Relaxed surfaces of NbGe2 (P6222)

Miller indices refer to the conventional cell with roughly a = 5.0 Å, c = 6.8 Å. A slab's termination, or an adsorbate's site, needn't be the most stable one. Unless it was free, the lattice is the bulk crystal's, which may come from another functional.

A (11-21) slab with N added as an adsorbate (Ge24NNb12), relaxed in RPBE with the first 18 atoms held:
37
Lattice="8.5158 0 0 4.0473 7.4926 0 0 0 22.6945" pbc="T T F"
Ge 8.088 5.747 6.115
Ge 2.455 0.715 6.245
Nb 9.612 3.187 6.447
Ge 4.931 6.059 6.424
Ge 7.6 1.36 6.462
Ge 3.771 2.97 6.721
Nb 6.368 3.764 6.679
Ge 10.682 5.518 6.846
Nb 5.133 0.515 7.084
Ge 1.105 1.436 8.485
Ge 8.112 4.073 8.594
Nb 6.653 6.51 8.594
Nb 11.808 7.003 8.741
Ge 4.778 4.536 8.794
Ge 6.321 2.073 8.942
Nb 2.184 3.84 9.235
Ge 3.717 1.451 9.273
Ge 9.255 6.381 9.326
Nb 8.136 2.312 10.944
Ge 6.59 4.81 10.879
Ge 5.069 7.338 10.935
Ge 3.274 5.327 11.253
Ge 6.309 0.372 11.374
Nb 4.842 2.816 11.387
Ge 9.183 4.7 11.578
Nb 7.742 7.153 11.646
Ge 2.255 2.151 11.71
Nb 5.159 5.668 13.122
Ge 6.665 3.115 13.323
Ge 8.132 0.541 13.494
Nb 10.259 6.033 13.574
Ge 3.437 3.728 13.677
Ge 4.875 1.043 13.775
Nb 9.258 3.111 13.836
Ge 2.203 0.665 13.997
Ge 7.512 5.618 14.162
N 9.146 4.904 14.85

A (11-21) slab with N added as an adsorbate (Ge24NNb12), relaxed in RPBE with the first 18 atoms held:
37
Lattice="8.5158 0 0 4.0473 7.4926 0 0 0 22.6945" pbc="T T F"
Ge 8.088 5.747 6.115
Ge 2.455 0.715 6.245
Nb 9.612 3.187 6.447
Ge 4.931 6.059 6.424
Ge 7.6 1.36 6.462
Ge 3.771 2.97 6.721
Nb 6.368 3.764 6.679
Ge 10.682 5.518 6.846
Nb 5.133 0.515 7.084
Ge 1.105 1.436 8.485
Ge 8.112 4.073 8.594
Nb 6.653 6.51 8.594
Nb 11.808 7.003 8.741
Ge 4.778 4.536 8.794
Ge 6.321 2.073 8.942
Nb 2.184 3.84 9.235
Ge 3.717 1.451 9.273
Ge 9.255 6.381 9.326
Nb 8.118 2.31 10.919
Ge 6.6 4.814 10.854
Ge 5.052 7.342 10.94
Ge 3.268 5.265 11.326
Ge 6.319 0.351 11.382
Nb 4.861 2.815 11.376
Ge 9.167 4.694 11.618
Nb 7.737 7.186 11.582
Ge 2.259 2.167 11.739
Nb 5.23 5.638 13.104
Ge 6.73 3.151 13.311
Ge 8.122 0.517 13.481
Nb 10.255 6.001 13.635
Ge 4.852 1.034 13.811
Nb 9.316 3.037 13.817
Ge 2.223 0.55 13.973
Ge 3.745 3.681 14.086
Ge 7.651 5.652 14.062
N 10.5 4.306 14.753
